Relaxed structures: Ni3In7 with Zn on 7 of 14 In sites

The cell and atoms relaxed within their starting symmetry. The learned potential PET-MAD chose the sites of any additives.

The crystal (In7Ni6Zn7), relaxed in r2SCAN:
{"group": "Cm", "cell": {"a": 8.616, "b": 12.591, "c": 7.361, "beta": 123.38}, "sites": [["In", "2a", 0.0123, 0, 0.6133], ["In", "4b", 0.1459, 0.3688, 0.2203], ["In", "4b", 0.1713, 0.1405, 0.0225], ["In", "4b", 0.4991, 0.2048, 0.5206], ["Ni", "2a", 0.1314, 0.5, 0.9344], ["Ni", "2a", 0.3595, 0, 0.9541], ["Ni", "4b", 0.1514, 0.1676, 0.3686], ["Ni", "4b", 0.3285, 0.3338, 0.6298], ["Zn", "2a", 0.2177, 0.5, 0.6784], ["Zn", "2a", 0.3269, 0, 0.5557], ["Zn", "2a", 0.4854, 0.5, 0.2134], ["Zn", "4b", 0.3304, 0.3403, 0.9775], ["Zn", "4b", 0.3568, 0.1634, 0.7862]]}
